Relaxed structures: R-3m BaSiF6(10-10) on R-3m SrZrN2(10-14)

1 cell of BaSiF6(10-10) on 2 of SrZrN2(10-14), with [0001] along [1-210]; the film is strained by −0.8% and −2.9% in the plane and +1.4% along its normal. The learned potential PET-MAD placed the film on the substrate, for up to three pairs of terminations. DFT then relaxed up to 6 Å on each side of the interface, with the rest of the substrate held and the rest of the film rigid, and the same atoms of each slab alone.

The interface (9 Ba, 54 F, 40 N, 9 Si, 20 Sr and 20 Zr atoms), relaxed in r2SCAN+rVV10:
152
Lattice="6.7395 0 0 0 7.0762 0 0 0 57.6" pbc="T T F"
Sr 1.685 6.736 6.94
Sr 5.054 6.736 6.94
N 3.362 1.75 7.162
N 6.732 1.75 7.162
Zr 1.686 3.191 7.371
Zr 5.056 3.191 7.371
N 3.364 4.767 7.38
N 6.734 4.767 7.38
N 1.683 3.311 9.451
N 5.053 3.311 9.451
Sr 0.001 1.275 9.611
Sr 3.371 1.275 9.611
Zr 3.369 4.92 9.572
Zr 6.739 4.92 9.572
N 1.683 6.377 9.736
N 5.053 6.377 9.736
N 0 4.934 11.866
N 3.37 4.934 11.866
Sr 1.685 2.919 12.027
Sr 5.055 2.919 12.027
Zr 1.685 6.458 12.027
Zr 5.055 6.458 12.027
N 0 0.905 12.189
N 3.37 0.905 12.189
N 1.685 6.538 14.304
N 5.055 6.538 14.304
Zr 0 0.986 14.465
Zr 3.37 0.986 14.465
Sr 0 4.524 14.465
Sr 3.37 4.524 14.465
N 1.685 2.51 14.626
N 5.055 2.51 14.626
N 0 1.067 16.741
N 3.37 1.067 16.741
Zr 1.685 2.591 16.902
Zr 5.055 2.591 16.902
Sr 1.685 6.129 16.902
Sr 5.055 6.129 16.902
N 0 4.115 17.064
N 3.37 4.115 17.064
N 1.685 2.671 19.178
N 5.055 2.671 19.178
Sr 0 0.657 19.34
Sr 3.37 0.657 19.34
Zr 0 4.195 19.34
Zr 3.37 4.195 19.34
N 1.685 5.719 19.501
N 5.055 5.719 19.501
N 0 4.276 21.616
N 3.37 4.276 21.616
Sr 1.685 2.262 21.777
Sr 5.055 2.262 21.777
Zr 1.685 5.8 21.777
Zr 5.055 5.8 21.777
N 0 0.248 21.939
N 3.37 0.248 21.939
N 1.685 5.881 24.053
N 5.055 5.881 24.053
Zr 0 0.329 24.215
Zr 3.37 0.329 24.215
Sr 0 3.867 24.215
Sr 3.37 3.867 24.215
N 1.685 1.853 24.376
N 5.055 1.853 24.376
N 0.012 0.418 26.522
N 3.356 0.415 26.49
Sr 5.051 5.526 26.633
Zr 1.685 1.866 26.67
Zr 5.048 1.872 26.669
Sr 1.691 5.527 26.687
N 0.025 3.471 26.808
N 3.346 3.477 26.8
N 4.997 2.018 28.775
Zr 3.408 3.564 28.871
Zr 6.717 3.607 28.89
N 1.706 1.994 28.988
N 5.072 5.021 29.061
N 1.662 5.006 29.194
Sr 6.704 0.088 29.31
Sr 3.397 0.04 29.415
F 6.231 2.459 31.129
F 4.121 3.585 31.625
F 4.175 1.236 31.719
Ba 1.772 2.662 32.344
Si 5.106 2.477 32.399
F 6.102 1.315 33.14
F 6.044 3.722 33.087
F 3.797 6.024 33.119
F 1.813 0.208 33.66
F 1.741 4.927 33.721
F 4.094 2.504 33.755
Si 2.761 6.098 34.417
Ba 6.1 6.065 34.515
F 3.736 0.198 35.148
F 1.503 2.544 35.188
F 3.681 4.89 35.183
F 1.729 6.14 35.765
F 6.269 1.354 35.886
F 6.265 3.728 35.877
Si 0.517 2.543 36.562
Ba 3.885 2.542 36.556
F 1.512 1.375 37.26
F 1.512 3.723 37.253
F 6.005 6.083 37.271
F 6.262 2.547 37.932
F 4.019 0.183 37.951
F 4.025 4.905 37.953
Ba 1.642 6.084 38.646
Si 5.012 6.085 38.648
F 6.005 0.185 39.341
F 6.005 4.913 39.348
F 3.759 2.545 39.36
F 1.779 1.367 40.041
F 1.773 3.721 40.039
F 4.015 6.085 40.021
Si 2.766 2.547 40.737
Ba 6.135 2.546 40.734
F 3.759 1.375 41.436
F 3.758 3.723 41.429
F 1.512 6.083 41.448
F 6.266 0.183 42.128
F 1.769 2.547 42.109
F 6.272 4.905 42.129
Si 0.519 6.085 42.825
Ba 3.889 6.084 42.822
F 1.512 0.185 43.518
F 6.005 2.545 43.536
F 1.512 4.913 43.524
F 4.025 1.367 44.217
F 4.019 3.721 44.216
F 6.262 6.085 44.197
Ba 1.635 2.549 44.934
Si 5.013 2.546 44.908
F 5.998 1.364 45.609
F 5.995 3.732 45.605
F 3.842 6.082 45.714
F 1.855 0.201 46.299
F 4.015 2.546 46.283
F 1.855 4.889 46.306
Ba 6.207 6.087 47.017
Si 2.8 6.085 47.05
F 3.79 0.186 47.779
F 1.415 2.545 47.77
F 3.79 4.911 47.784
F 1.77 6.089 48.347
F 6.207 1.339 48.486
F 6.202 3.749 48.48
Ba 3.795 2.548 49.03
Si 0.463 2.548 49.213
F 1.465 1.378 49.86
F 1.459 3.724 49.855
F 6.138 2.548 50.51

The strained slab of R-3m BaSiF6(10-10) alone (9 Ba, 54 F and 9 Si atoms), relaxed in r2SCAN+rVV10:
72
Lattice="6.7395 0 0 0 7.0762 0 0 0 33.6" pbc="T T F"
F 6.092 2.574 7.061
F 4.027 1.401 7.714
F 4.028 3.747 7.717
Si 5.029 2.573 8.354
Ba 1.696 2.573 8.524
F 6.027 1.368 9.085
F 6.028 3.776 9.087
F 3.723 6.111 9.204
F 1.704 0.213 9.768
F 4.079 2.572 9.797
F 1.704 4.932 9.77
Si 2.695 6.111 10.5
Ba 6.027 6.11 10.534
F 3.639 0.228 11.247
F 3.639 4.917 11.247
F 1.476 2.57 11.253
F 1.655 6.112 11.837
F 6.239 1.385 11.936
F 6.238 3.756 11.934
Si 0.481 2.572 12.63
Ba 3.857 2.572 12.608
F 1.474 1.4 13.324
F 1.473 3.749 13.318
F 5.967 6.109 13.336
F 3.981 0.208 14.016
F 6.224 2.572 13.997
F 3.987 4.931 14.017
Ba 1.604 6.109 14.711
Si 4.974 6.111 14.713
F 5.966 0.211 15.406
F 3.721 2.571 15.424
F 5.967 4.938 15.413
F 1.74 1.393 16.105
F 1.734 3.746 16.104
F 3.977 6.111 16.085
Si 2.728 2.573 16.802
Ba 6.097 2.571 16.799
F 3.721 1.4 17.501
F 3.72 3.749 17.494
F 1.474 6.109 17.513
F 6.227 0.208 18.193
F 1.731 2.572 18.174
F 6.233 4.931 18.194
Si 0.481 6.111 18.89
Ba 3.85 6.109 18.887
F 1.473 0.211 19.582
F 5.967 2.571 19.601
F 1.474 4.938 19.589
F 3.987 1.393 20.282
F 3.981 3.746 20.281
F 6.224 6.111 20.262
Ba 1.597 2.574 20.998
Si 4.974 2.571 20.973
F 5.96 1.39 21.674
F 5.957 3.757 21.669
F 3.804 6.108 21.779
F 3.977 2.572 22.348
F 1.817 0.226 22.363
F 1.817 4.914 22.371
Si 2.761 6.111 23.115
Ba 6.169 6.112 23.082
F 3.752 0.211 23.844
F 1.377 2.571 23.835
F 3.752 4.936 23.849
F 1.732 6.115 24.412
F 6.164 3.774 24.545
F 6.169 1.364 24.55
Ba 3.757 2.574 25.095
Si 0.424 2.573 25.278
F 1.427 1.404 25.925
F 1.421 3.749 25.92
F 6.099 2.574 26.575
